Relaxed structures from a DFT study of an adlayer of atomic H on Rh(111)

They can include metastable forms and reference structures, such as a clean host or a free molecule. Learned potentials proposed many of the starting structures, and made any amorphous part.

A slab (HRh64), relaxed in rev-vdW-DF2 with the first 32 atoms held:
65
Lattice="10.7803 0 0 -5.3901 9.336 0 0 0 22.5" pbc="T T F"
Rh 0 1.556 6
Rh 2.695 1.556 6
Rh 5.39 1.556 6
Rh 8.085 1.556 6
Rh -1.347 3.89 6
Rh 1.347 3.89 6
Rh 4.043 3.89 6
Rh 6.738 3.89 6
Rh -2.695 6.224 6
Rh 0 6.224 6
Rh 2.695 6.224 6
Rh 5.39 6.224 6
Rh -4.043 8.558 6
Rh -1.348 8.558 6
Rh 1.348 8.558 6
Rh 4.043 8.558 6
Rh 1.347 0.778 8.2
Rh 4.043 0.778 8.2
Rh 6.738 0.778 8.2
Rh 9.433 0.778 8.2
Rh 0 3.112 8.2
Rh 2.695 3.112 8.2
Rh 5.39 3.112 8.2
Rh 8.085 3.112 8.2
Rh -1.347 5.446 8.2
Rh 1.347 5.446 8.2
Rh 4.043 5.446 8.2
Rh 6.738 5.446 8.2
Rh -2.695 7.78 8.2
Rh 0 7.78 8.2
Rh 2.695 7.78 8.2
Rh 5.39 7.78 8.2
Rh 2.692 0.001 10.366
Rh 5.387 0.003 10.373
Rh 8.079 0.004 10.371
Rh 10.774 0.002 10.366
Rh 1.343 2.336 10.366
Rh 4.04 2.335 10.364
Rh 6.733 2.334 10.374
Rh 9.427 2.336 10.365
Rh -0.004 4.67 10.366
Rh 2.69 4.67 10.366
Rh 5.387 4.669 10.366
Rh 8.08 4.669 10.367
Rh -1.351 7.005 10.367
Rh 1.343 7.006 10.365
Rh 4.037 7.006 10.366
Rh 6.733 7.004 10.364
Rh -0.005 1.561 12.531
Rh 2.686 1.559 12.531
Rh -1.352 3.898 12.531
Rh 1.343 3.894 12.533
Rh 4.036 3.899 12.531
Rh 6.731 3.911 12.537
Rh -2.703 6.23 12.531
Rh -0.007 6.226 12.531
Rh 2.69 6.228 12.531
Rh 5.384 6.229 12.531
Rh -4.049 8.563 12.531
Rh -1.367 8.555 12.537
Rh 4.049 8.556 12.536
Rh 5.352 1.577 12.562
Rh 8.106 1.574 12.556
Rh 1.344 8.533 12.555
H 6.719 0.79 13.515

A slab (H4Rh64), relaxed in rev-vdW-DF2 with the first 32 atoms held:
68
Lattice="10.7803 0 0 -5.3901 9.336 0 0 0 22.5" pbc="T T F"
Rh 0 1.556 6
Rh 2.695 1.556 6
Rh 5.39 1.556 6
Rh 8.085 1.556 6
Rh -1.347 3.89 6
Rh 1.347 3.89 6
Rh 4.043 3.89 6
Rh 6.738 3.89 6
Rh -2.695 6.224 6
Rh 0 6.224 6
Rh 2.695 6.224 6
Rh 5.39 6.224 6
Rh -4.043 8.558 6
Rh -1.348 8.558 6
Rh 1.348 8.558 6
Rh 4.043 8.558 6
Rh 1.347 0.778 8.2
Rh 4.043 0.778 8.2
Rh 6.738 0.778 8.2
Rh 9.433 0.778 8.2
Rh 0 3.112 8.2
Rh 2.695 3.112 8.2
Rh 5.39 3.112 8.2
Rh 8.085 3.112 8.2
Rh -1.347 5.446 8.2
Rh 1.347 5.446 8.2
Rh 4.043 5.446 8.2
Rh 6.738 5.446 8.2
Rh -2.695 7.78 8.2
Rh 0 7.78 8.2
Rh 2.695 7.78 8.2
Rh 5.39 7.78 8.2
Rh -0.003 0.004 10.363
Rh 2.692 0.003 10.363
Rh 5.388 0.004 10.369
Rh 8.08 0.005 10.367
Rh -1.35 2.337 10.369
Rh 1.344 2.337 10.373
Rh 4.039 2.337 10.367
Rh 6.734 2.335 10.369
Rh -0.002 4.665 10.369
Rh 2.691 4.665 10.37
Rh 5.389 4.67 10.368
Rh 8.081 4.669 10.367
Rh -1.35 7.003 10.362
Rh 1.345 7.003 10.362
Rh 4.039 7.002 10.362
Rh 6.734 7.002 10.368
Rh -0.007 6.242 12.528
Rh 2.687 6.242 12.528
Rh -4.05 8.575 12.527
Rh -1.364 8.556 12.528
Rh 4.045 8.556 12.528
Rh -0.018 1.526 12.553
Rh 2.701 1.525 12.554
Rh 5.365 1.568 12.559
Rh 8.092 1.564 12.553
Rh -1.377 3.907 12.556
Rh 1.338 3.923 12.587
Rh 4.052 3.904 12.55
Rh 6.73 3.879 12.552
Rh -2.676 6.244 12.551
Rh 5.356 6.248 12.556
Rh 1.345 8.533 12.551
H 6.717 0.78 13.527
H -0.038 3.122 13.53
H 2.695 3.121 13.529
H 6.718 5.467 13.52

A slab (H4Rh64), relaxed in rev-vdW-DF2 with the first 32 atoms held:
68
Lattice="10.7803 0 0 -5.3901 9.336 0 0 0 22.5" pbc="T T F"
Rh 0 1.556 6
Rh 2.695 1.556 6
Rh 5.39 1.556 6
Rh 8.085 1.556 6
Rh -1.347 3.89 6
Rh 1.347 3.89 6
Rh 4.043 3.89 6
Rh 6.738 3.89 6
Rh -2.695 6.224 6
Rh 0 6.224 6
Rh 2.695 6.224 6
Rh 5.39 6.224 6
Rh -4.043 8.558 6
Rh -1.348 8.558 6
Rh 1.348 8.558 6
Rh 4.043 8.558 6
Rh 1.347 0.778 8.2
Rh 4.043 0.778 8.2
Rh 6.738 0.778 8.2
Rh 9.433 0.778 8.2
Rh 0 3.112 8.2
Rh 2.695 3.112 8.2
Rh 5.39 3.112 8.2
Rh 8.085 3.112 8.2
Rh -1.347 5.446 8.2
Rh 1.347 5.446 8.2
Rh 4.043 5.446 8.2
Rh 6.738 5.446 8.2
Rh -2.695 7.78 8.2
Rh 0 7.78 8.2
Rh 2.695 7.78 8.2
Rh 5.39 7.78 8.2
Rh 2.691 0.004 10.372
Rh 5.387 0.002 10.365
Rh 8.08 0.001 10.372
Rh 10.778 0.001 10.36
Rh 1.344 2.336 10.365
Rh 4.037 2.335 10.372
Rh 6.735 2.336 10.36
Rh 9.429 2.338 10.371
Rh -0.005 4.669 10.371
Rh 2.693 4.669 10.36
Rh 5.386 4.672 10.371
Rh 8.082 4.67 10.365
Rh -1.35 7.003 10.36
Rh 1.344 7.006 10.372
Rh 4.039 7.004 10.365
Rh 6.732 7.003 10.372
Rh 8.066 1.567 12.531
Rh 4.023 3.901 12.531
Rh -0.019 6.235 12.531
Rh -4.062 8.569 12.531
Rh -0.008 1.534 12.55
Rh 2.669 1.571 12.562
Rh 5.406 1.574 12.55
Rh -1.373 3.905 12.562
Rh 1.363 3.908 12.55
Rh 6.73 3.868 12.55
Rh -2.679 6.242 12.55
Rh 2.688 6.202 12.55
Rh 5.364 6.239 12.562
Rh -1.355 8.536 12.551
Rh 1.322 8.573 12.562
Rh 4.058 8.576 12.551
H 4.029 0.786 13.522
H -0.013 3.12 13.522
H 6.724 5.454 13.522
H 2.681 7.788 13.522

A slab (H4Rh64), relaxed in rev-vdW-DF2 with the first 32 atoms held:
68
Lattice="10.7803 0 0 -5.3901 9.336 0 0 0 22.5" pbc="T T F"
Rh 0 1.556 6
Rh 2.695 1.556 6
Rh 5.39 1.556 6
Rh 8.085 1.556 6
Rh -1.347 3.89 6
Rh 1.347 3.89 6
Rh 4.043 3.89 6
Rh 6.738 3.89 6
Rh -2.695 6.224 6
Rh 0 6.224 6
Rh 2.695 6.224 6
Rh 5.39 6.224 6
Rh -4.043 8.558 6
Rh -1.348 8.558 6
Rh 1.348 8.558 6
Rh 4.043 8.558 6
Rh 1.347 0.778 8.2
Rh 4.043 0.778 8.2
Rh 6.738 0.778 8.2
Rh 9.433 0.778 8.2
Rh 0 3.112 8.2
Rh 2.695 3.112 8.2
Rh 5.39 3.112 8.2
Rh 8.085 3.112 8.2
Rh -1.347 5.446 8.2
Rh 1.347 5.446 8.2
Rh 4.043 5.446 8.2
Rh 6.738 5.446 8.2
Rh -2.695 7.78 8.2
Rh 0 7.78 8.2
Rh 2.695 7.78 8.2
Rh 5.39 7.78 8.2
Rh -0.002 0.002 10.36
Rh 2.691 -0.001 10.371
Rh 5.387 0.002 10.367
Rh 8.08 0.005 10.369
Rh 1.343 2.336 10.366
Rh 4.039 2.335 10.363
Rh 6.736 2.335 10.368
Rh 9.428 2.338 10.369
Rh -0.007 4.67 10.371
Rh 2.691 4.668 10.359
Rh 5.39 4.672 10.371
Rh 8.081 4.671 10.368
Rh -1.353 7.004 10.37
Rh 1.341 7.005 10.363
Rh 4.042 7.004 10.361
Rh 6.735 7.004 10.374
Rh -0.005 1.536 12.549
Rh 2.696 1.567 12.533
Rh 4.022 3.891 12.527
Rh 0.006 6.233 12.533
Rh 2.687 6.227 12.523
Rh 1.346 8.532 12.55
Rh 4.043 8.554 12.528
Rh 5.354 1.577 12.553
Rh 8.094 1.563 12.554
Rh -1.37 3.904 12.558
Rh 1.368 3.905 12.552
Rh 6.726 3.874 12.552
Rh -2.677 6.215 12.58
Rh 5.34 6.236 12.56
Rh -4.077 8.593 12.557
Rh -1.338 8.571 12.553
H 6.712 0.784 13.519
H -0.013 3.124 13.522
H 6.709 5.443 13.526
H -2.705 7.807 13.528

A slab (H4Rh64), relaxed in rev-vdW-DF2 with the first 32 atoms held:
68
Lattice="10.7803 0 0 -5.3901 9.336 0 0 0 22.5" pbc="T T F"
Rh 0 1.556 6
Rh 2.695 1.556 6
Rh 5.39 1.556 6
Rh 8.085 1.556 6
Rh -1.347 3.89 6
Rh 1.347 3.89 6
Rh 4.043 3.89 6
Rh 6.738 3.89 6
Rh -2.695 6.224 6
Rh 0 6.224 6
Rh 2.695 6.224 6
Rh 5.39 6.224 6
Rh -4.043 8.558 6
Rh -1.348 8.558 6
Rh 1.348 8.558 6
Rh 4.043 8.558 6
Rh 1.347 0.778 8.2
Rh 4.043 0.778 8.2
Rh 6.738 0.778 8.2
Rh 9.433 0.778 8.2
Rh 0 3.112 8.2
Rh 2.695 3.112 8.2
Rh 5.39 3.112 8.2
Rh 8.085 3.112 8.2
Rh -1.347 5.446 8.2
Rh 1.347 5.446 8.2
Rh 4.043 5.446 8.2
Rh 6.738 5.446 8.2
Rh -2.695 7.78 8.2
Rh 0 7.78 8.2
Rh 2.695 7.78 8.2
Rh 5.39 7.78 8.2
Rh -0.001 0.001 10.359
Rh 2.691 0.003 10.375
Rh 5.384 0.001 10.366
Rh 8.08 0.002 10.37
Rh 1.346 2.335 10.366
Rh 4.035 2.333 10.37
Rh 6.736 2.333 10.361
Rh 9.43 2.336 10.369
Rh -2.696 4.67 10.358
Rh -0.005 4.671 10.371
Rh 2.69 4.671 10.359
Rh 5.384 4.672 10.364
Rh -4.046 7.007 10.37
Rh -1.351 7.006 10.368
Rh 1.341 7.006 10.371
Rh 4.038 7.005 10.367
Rh -0.007 1.536 12.549
Rh 5.41 1.58 12.547
Rh 8.066 1.568 12.533
Rh 4.035 3.909 12.527
Rh 6.727 3.894 12.523
Rh -2.703 6.198 12.549
Rh -0.008 6.229 12.537
Rh 5.381 6.213 12.534
Rh 4.055 8.572 12.55
Rh 2.671 1.587 12.564
Rh -1.384 3.909 12.555
Rh 1.363 3.908 12.552
Rh 2.691 6.202 12.552
Rh -1.332 8.546 12.583
Rh -4.09 8.57 12.556
Rh 1.323 8.573 12.559
H 4.044 0.807 13.528
H -0.019 3.125 13.516
H -2.725 7.767 13.524
H 2.681 7.786 13.523

A slab (H6Rh64), relaxed in rev-vdW-DF2 with the first 32 atoms held:
70
Lattice="10.7803 0 0 -5.3901 9.336 0 0 0 22.5" pbc="T T F"
Rh 0 1.556 6
Rh 2.695 1.556 6
Rh 5.39 1.556 6
Rh 8.085 1.556 6
Rh -1.347 3.89 6
Rh 1.347 3.89 6
Rh 4.043 3.89 6
Rh 6.738 3.89 6
Rh -2.695 6.224 6
Rh 0 6.224 6
Rh 2.695 6.224 6
Rh 5.39 6.224 6
Rh -4.043 8.558 6
Rh -1.348 8.558 6
Rh 1.348 8.558 6
Rh 4.043 8.558 6
Rh 1.347 0.778 8.2
Rh 4.043 0.778 8.2
Rh 6.738 0.778 8.2
Rh 9.433 0.778 8.2
Rh 0 3.112 8.2
Rh 2.695 3.112 8.2
Rh 5.39 3.112 8.2
Rh 8.085 3.112 8.2
Rh -1.347 5.446 8.2
Rh 1.347 5.446 8.2
Rh 4.043 5.446 8.2
Rh 6.738 5.446 8.2
Rh -2.695 7.78 8.2
Rh 0 7.78 8.2
Rh 2.695 7.78 8.2
Rh 5.39 7.78 8.2
Rh -0.002 0.002 10.357
Rh 2.692 0.001 10.367
Rh 5.39 0.002 10.365
Rh 8.081 0.003 10.371
Rh 1.345 2.336 10.372
Rh 4.037 2.336 10.366
Rh 6.736 2.334 10.367
Rh 9.429 2.335 10.367
Rh -0.003 4.669 10.368
Rh 2.69 4.667 10.366
Rh 5.389 4.672 10.367
Rh 8.081 4.672 10.364
Rh -1.351 7.003 10.367
Rh 1.345 7.005 10.369
Rh 4.039 7.003 10.366
Rh 6.734 7.003 10.372
Rh -0.022 1.532 12.549
Rh 4.051 3.903 12.545
Rh 6.729 3.876 12.546
Rh -0.009 6.23 12.533
Rh 2.687 6.211 12.549
Rh -1.34 8.569 12.549
Rh 4.068 8.565 12.549
Rh 2.7 1.539 12.555
Rh 5.362 1.574 12.552
Rh 8.09 1.579 12.553
Rh -1.376 3.906 12.551
Rh 1.335 3.92 12.585
Rh -2.676 6.216 12.581
Rh 5.355 6.232 12.56
Rh -4.075 8.593 12.551
Rh 1.318 8.551 12.583
H 6.703 0.802 13.532
H -0.036 3.12 13.528
H 2.696 3.129 13.531
H 6.715 5.439 13.529
H -2.705 7.808 13.524
H 2.691 7.773 13.527

A slab (H6Rh64), relaxed in rev-vdW-DF2 with the first 32 atoms held:
70
Lattice="10.7803 0 0 -5.3901 9.336 0 0 0 22.5" pbc="T T F"
Rh 0 1.556 6
Rh 2.695 1.556 6
Rh 5.39 1.556 6
Rh 8.085 1.556 6
Rh -1.347 3.89 6
Rh 1.347 3.89 6
Rh 4.043 3.89 6
Rh 6.738 3.89 6
Rh -2.695 6.224 6
Rh 0 6.224 6
Rh 2.695 6.224 6
Rh 5.39 6.224 6
Rh -4.043 8.558 6
Rh -1.348 8.558 6
Rh 1.348 8.558 6
Rh 4.043 8.558 6
Rh 1.347 0.778 8.2
Rh 4.043 0.778 8.2
Rh 6.738 0.778 8.2
Rh 9.433 0.778 8.2
Rh 0 3.112 8.2
Rh 2.695 3.112 8.2
Rh 5.39 3.112 8.2
Rh 8.085 3.112 8.2
Rh -1.347 5.446 8.2
Rh 1.347 5.446 8.2
Rh 4.043 5.446 8.2
Rh 6.738 5.446 8.2
Rh -2.695 7.78 8.2
Rh 0 7.78 8.2
Rh 2.695 7.78 8.2
Rh 5.39 7.78 8.2
Rh 2.69 0.001 10.367
Rh 5.387 0.002 10.368
Rh 8.083 0.001 10.364
Rh 10.777 0.002 10.369
Rh -1.349 2.337 10.356
Rh 1.343 2.337 10.372
Rh 4.037 2.338 10.364
Rh 6.733 2.338 10.368
Rh -0.004 4.668 10.363
Rh 2.691 4.668 10.369
Rh 5.389 4.67 10.365
Rh 8.081 4.67 10.371
Rh -1.354 7.003 10.37
Rh 1.346 7.004 10.357
Rh 4.04 7.005 10.368
Rh 6.735 7.001 10.365
Rh 8.098 1.573 12.546
Rh -1.342 3.865 12.549
Rh 4.05 3.893 12.544
Rh 0.018 6.241 12.545
Rh 1.329 8.545 12.546
Rh -4.04 8.551 12.546
Rh -1.355 8.564 12.533
Rh 2.712 1.543 12.581
Rh -0.046 1.568 12.552
Rh 5.365 1.569 12.554
Rh 1.324 3.918 12.56
Rh 6.72 3.873 12.553
Rh 2.662 6.231 12.555
Rh 5.373 6.23 12.58
Rh -2.701 6.253 12.582
Rh 4.029 8.578 12.565
H 1.322 0.777 13.525
H 6.717 0.79 13.52
H 2.687 3.13 13.531
H -1.337 5.454 13.524
H 4.025 7.013 13.548
H 6.721 5.452 13.553

A slab (H6Rh64), relaxed in rev-vdW-DF2 with the first 32 atoms held:
70
Lattice="10.7803 0 0 -5.3901 9.336 0 0 0 22.5" pbc="T T F"
Rh 0 1.556 6
Rh 2.695 1.556 6
Rh 5.39 1.556 6
Rh 8.085 1.556 6
Rh -1.347 3.89 6
Rh 1.347 3.89 6
Rh 4.043 3.89 6
Rh 6.738 3.89 6
Rh -2.695 6.224 6
Rh 0 6.224 6
Rh 2.695 6.224 6
Rh 5.39 6.224 6
Rh -4.043 8.558 6
Rh -1.348 8.558 6
Rh 1.348 8.558 6
Rh 4.043 8.558 6
Rh 1.347 0.778 8.2
Rh 4.043 0.778 8.2
Rh 6.738 0.778 8.2
Rh 9.433 0.778 8.2
Rh 0 3.112 8.2
Rh 2.695 3.112 8.2
Rh 5.39 3.112 8.2
Rh 8.085 3.112 8.2
Rh -1.347 5.446 8.2
Rh 1.347 5.446 8.2
Rh 4.043 5.446 8.2
Rh 6.738 5.446 8.2
Rh -2.695 7.78 8.2
Rh 0 7.78 8.2
Rh 2.695 7.78 8.2
Rh 5.39 7.78 8.2
Rh 2.693 0.004 10.355
Rh 5.389 0.001 10.364
Rh 10.776 0.001 10.365
Rh 1.346 2.334 10.373
Rh 4.04 2.336 10.372
Rh 6.734 2.333 10.367
Rh 9.432 2.333 10.368
Rh -2.697 4.67 10.355
Rh 0.001 4.669 10.364
Rh 2.693 4.668 10.368
Rh 5.385 4.669 10.365
Rh -1.347 7.003 10.367
Rh 1.348 7.001 10.373
Rh 4.039 7.002 10.374
Rh 6.732 7.003 10.367
Rh 2.692 9.333 10.367
Rh 8.078 1.565 12.533
Rh -1.388 3.911 12.547
Rh 6.759 3.905 12.544
Rh -2.701 6.22 12.529
Rh -4.024 8.575 12.541
Rh -1.385 8.579 12.544
Rh -0.019 1.542 12.556
Rh 2.69 1.527 12.555
Rh 5.4 1.543 12.557
Rh 1.331 3.924 12.578
Rh 4.039 3.922 12.578
Rh -0.022 6.212 12.557
Rh 2.688 6.207 12.558
Rh 5.403 6.209 12.557
Rh 1.333 8.588 12.58
Rh 4.037 8.589 12.582
H -0.041 3.13 13.528
H 2.682 3.131 13.531
H 5.4 3.135 13.531
H -0.046 7.802 13.532
H 2.685 7.803 13.541
H 5.405 7.798 13.528

A slab (H6Rh64), relaxed in rev-vdW-DF2 with the first 32 atoms held:
70
Lattice="10.7803 0 0 -5.3901 9.336 0 0 0 22.5" pbc="T T F"
Rh 0 1.556 6
Rh 2.695 1.556 6
Rh 5.39 1.556 6
Rh 8.085 1.556 6
Rh -1.347 3.89 6
Rh 1.347 3.89 6
Rh 4.043 3.89 6
Rh 6.738 3.89 6
Rh -2.695 6.224 6
Rh 0 6.224 6
Rh 2.695 6.224 6
Rh 5.39 6.224 6
Rh -4.043 8.558 6
Rh -1.348 8.558 6
Rh 1.348 8.558 6
Rh 4.043 8.558 6
Rh 1.347 0.778 8.2
Rh 4.043 0.778 8.2
Rh 6.738 0.778 8.2
Rh 9.433 0.778 8.2
Rh 0 3.112 8.2
Rh 2.695 3.112 8.2
Rh 5.39 3.112 8.2
Rh 8.085 3.112 8.2
Rh -1.347 5.446 8.2
Rh 1.347 5.446 8.2
Rh 4.043 5.446 8.2
Rh 6.738 5.446 8.2
Rh -2.695 7.78 8.2
Rh 0 7.78 8.2
Rh 2.695 7.78 8.2
Rh 5.39 7.78 8.2
Rh -0.003 0.006 10.367
Rh 2.692 0.003 10.365
Rh 5.384 0.003 10.374
Rh 8.079 0.003 10.365
Rh 1.343 2.335 10.37
Rh 4.039 2.335 10.367
Rh 6.733 2.334 10.368
Rh 9.43 2.335 10.369
Rh -0.003 4.667 10.359
Rh 2.688 4.666 10.368
Rh 5.39 4.669 10.364
Rh 8.081 4.671 10.367
Rh -1.351 7.008 10.366
Rh 1.342 7.008 10.365
Rh 4.037 7.008 10.36
Rh 6.735 7.005 10.366
Rh 1.326 3.93 12.549
Rh 4.049 3.91 12.548
Rh 6.718 3.888 12.546
Rh -2.687 6.234 12.549
Rh -0.009 6.202 12.542
Rh 2.697 6.236 12.527
Rh 5.352 6.247 12.55
Rh -4.054 8.544 12.548
Rh 4.035 8.541 12.524
Rh 2.712 1.547 12.575
Rh -0.021 1.555 12.589
Rh 5.368 1.584 12.557
Rh 8.079 1.566 12.572
Rh -1.35 3.915 12.556
Rh 1.367 8.545 12.583
Rh -1.384 8.564 12.557
H 6.717 0.787 13.547
H 2.694 3.142 13.525
H 6.71 5.468 13.522
H -0.02 7.767 13.526
H 1.346 0.758 13.552
H -1.345 2.357 13.565

A slab (H10Rh64), relaxed in rev-vdW-DF2 with the first 32 atoms held:
74
Lattice="10.7803 0 0 -5.3901 9.336 0 0 0 22.5" pbc="T T F"
Rh 0 1.556 6
Rh 2.695 1.556 6
Rh 5.39 1.556 6
Rh 8.085 1.556 6
Rh -1.347 3.89 6
Rh 1.347 3.89 6
Rh 4.043 3.89 6
Rh 6.738 3.89 6
Rh -2.695 6.224 6
Rh 0 6.224 6
Rh 2.695 6.224 6
Rh 5.39 6.224 6
Rh -4.043 8.558 6
Rh -1.348 8.558 6
Rh 1.348 8.558 6
Rh 4.043 8.558 6
Rh 1.347 0.778 8.2
Rh 4.043 0.778 8.2
Rh 6.738 0.778 8.2
Rh 9.433 0.778 8.2
Rh 0 3.112 8.2
Rh 2.695 3.112 8.2
Rh 5.39 3.112 8.2
Rh 8.085 3.112 8.2
Rh -1.347 5.446 8.2
Rh 1.347 5.446 8.2
Rh 4.043 5.446 8.2
Rh 6.738 5.446 8.2
Rh -2.695 7.78 8.2
Rh 0 7.78 8.2
Rh 2.695 7.78 8.2
Rh 5.39 7.78 8.2
Rh 0.001 0.003 10.363
Rh 2.693 0 10.368
Rh 5.39 0 10.371
Rh 8.081 0.001 10.362
Rh -1.35 2.337 10.364
Rh 1.347 2.336 10.37
Rh 4.041 2.336 10.373
Rh 6.734 2.336 10.372
Rh 0.001 4.671 10.364
Rh 2.692 4.667 10.368
Rh 5.389 4.668 10.37
Rh 8.083 4.67 10.363
Rh -1.349 7.006 10.37
Rh 1.346 7.004 10.369
Rh 4.04 7.004 10.367
Rh 6.735 7.004 10.371
Rh -1.359 3.906 12.549
Rh -0.026 1.561 12.582
Rh 2.695 1.554 12.577
Rh 5.37 1.554 12.58
Rh 8.094 1.556 12.574
Rh 1.323 3.901 12.572
Rh 4.032 3.902 12.574
Rh 6.744 3.898 12.569
Rh -2.688 6.211 12.572
Rh -0.024 6.215 12.575
Rh 2.698 6.237 12.578
Rh 5.365 6.238 12.586
Rh -4.07 8.568 12.571
Rh -1.36 8.582 12.576
Rh 1.356 8.566 12.572
Rh 4.032 8.567 12.55
H 2.682 3.119 13.548
H 5.381 3.119 13.548
H -2.704 7.786 13.54
H -0.015 7.793 13.541
H 1.331 0.777 13.563
H 6.725 0.776 13.562
H -1.348 2.355 13.572
H 1.311 5.445 13.563
H 6.744 5.444 13.56
H 4.046 7.026 13.578

A slab (H10Rh64), relaxed in rev-vdW-DF2 with the first 32 atoms held:
74
Lattice="10.7803 0 0 -5.3901 9.336 0 0 0 22.5" pbc="T T F"
Rh 0 1.556 6
Rh 2.695 1.556 6
Rh 5.39 1.556 6
Rh 8.085 1.556 6
Rh -1.347 3.89 6
Rh 1.347 3.89 6
Rh 4.043 3.89 6
Rh 6.738 3.89 6
Rh -2.695 6.224 6
Rh 0 6.224 6
Rh 2.695 6.224 6
Rh 5.39 6.224 6
Rh -4.043 8.558 6
Rh -1.348 8.558 6
Rh 1.348 8.558 6
Rh 4.043 8.558 6
Rh 1.347 0.778 8.2
Rh 4.043 0.778 8.2
Rh 6.738 0.778 8.2
Rh 9.433 0.778 8.2
Rh 0 3.112 8.2
Rh 2.695 3.112 8.2
Rh 5.39 3.112 8.2
Rh 8.085 3.112 8.2
Rh -1.347 5.446 8.2
Rh 1.347 5.446 8.2
Rh 4.043 5.446 8.2
Rh 6.738 5.446 8.2
Rh -2.695 7.78 8.2
Rh 0 7.78 8.2
Rh 2.695 7.78 8.2
Rh 5.39 7.78 8.2
Rh 5.39 0.003 10.35
Rh 2.688 0.002 10.368
Rh 8.089 0.001 10.369
Rh -1.346 2.33 10.367
Rh 1.347 2.333 10.371
Rh 4.039 2.338 10.369
Rh 6.739 2.335 10.365
Rh 0.002 4.668 10.36
Rh 2.696 4.672 10.376
Rh 5.385 4.67 10.37
Rh 8.081 4.667 10.359
Rh -1.351 7.002 10.358
Rh 1.352 7.001 10.368
Rh 4.041 7.002 10.379
Rh 6.731 7.005 10.371
Rh 5.387 9.334 10.378
Rh 5.385 1.521 12.543
Rh -1.343 3.916 12.544
Rh -2.687 6.203 12.546
Rh -0.043 6.236 12.549
Rh -1.317 8.566 12.54
Rh 1.297 8.589 12.544
Rh -0.013 1.591 12.579
Rh 2.703 1.55 12.568
Rh 8.059 1.562 12.581
Rh 1.295 3.89 12.573
Rh 4.045 3.885 12.602
Rh 6.742 3.918 12.574
Rh 2.662 6.238 12.613
Rh 5.407 6.215 12.571
Rh -4.031 8.552 12.608
Rh 4.018 8.572 12.609
H 2.677 3.101 13.541
H 5.391 3.101 13.541
H 8.079 3.147 13.548
H -2.666 7.77 13.54
H 1.354 0.791 13.551
H 9.412 0.801 13.565
H 1.289 5.449 13.556
H 4.049 5.446 13.554
H 2.648 7.808 13.56
H 5.396 7.771 13.557

A slab (H10Rh64), relaxed in rev-vdW-DF2 with the first 32 atoms held:
74
Lattice="10.7803 0 0 -5.3901 9.336 0 0 0 22.5" pbc="T T F"
Rh 0 1.556 6
Rh 2.695 1.556 6
Rh 5.39 1.556 6
Rh 8.085 1.556 6
Rh -1.347 3.89 6
Rh 1.347 3.89 6
Rh 4.043 3.89 6
Rh 6.738 3.89 6
Rh -2.695 6.224 6
Rh 0 6.224 6
Rh 2.695 6.224 6
Rh 5.39 6.224 6
Rh -4.043 8.558 6
Rh -1.348 8.558 6
Rh 1.348 8.558 6
Rh 4.043 8.558 6
Rh 1.347 0.778 8.2
Rh 4.043 0.778 8.2
Rh 6.738 0.778 8.2
Rh 9.433 0.778 8.2
Rh 0 3.112 8.2
Rh 2.695 3.112 8.2
Rh 5.39 3.112 8.2
Rh 8.085 3.112 8.2
Rh -1.347 5.446 8.2
Rh 1.347 5.446 8.2
Rh 4.043 5.446 8.2
Rh 6.738 5.446 8.2
Rh -2.695 7.78 8.2
Rh 0 7.78 8.2
Rh 2.695 7.78 8.2
Rh 5.39 7.78 8.2
Rh 0.002 0.003 10.368
Rh 2.692 -0.001 10.37
Rh 5.387 0.002 10.37
Rh 8.082 0.002 10.359
Rh -1.349 2.336 10.365
Rh 1.347 2.334 10.369
Rh 4.04 2.333 10.372
Rh 6.734 2.335 10.369
Rh 0.001 4.672 10.363
Rh 2.692 4.667 10.367
Rh 5.39 4.669 10.37
Rh 8.081 4.672 10.363
Rh -4.045 7.006 10.377
Rh -1.351 7.006 10.368
Rh 1.345 7.005 10.368
Rh 4.043 7.005 10.363
Rh 4.001 8.558 12.54
Rh -0.027 1.574 12.583
Rh 2.696 1.556 12.574
Rh 5.37 1.553 12.579
Rh 8.092 1.557 12.573
Rh -1.359 3.908 12.55
Rh 1.323 3.9 12.572
Rh 4.03 3.913 12.579
Rh 6.744 3.896 12.566
Rh -2.677 6.203 12.574
Rh -0.022 6.214 12.577
Rh 2.707 6.241 12.55
Rh 5.341 6.223 12.581
Rh -4.061 8.575 12.611
Rh -1.359 8.58 12.571
Rh 1.365 8.558 12.575
H 2.684 3.122 13.546
H 5.381 3.123 13.544
H 6.731 5.438 13.542
H 1.331 5.455 13.547
H -2.689 7.786 13.549
H -0.01 7.792 13.539
H 1.339 0.791 13.573
H 6.725 0.772 13.559
H -1.345 2.359 13.574
H 5.335 7.783 13.551
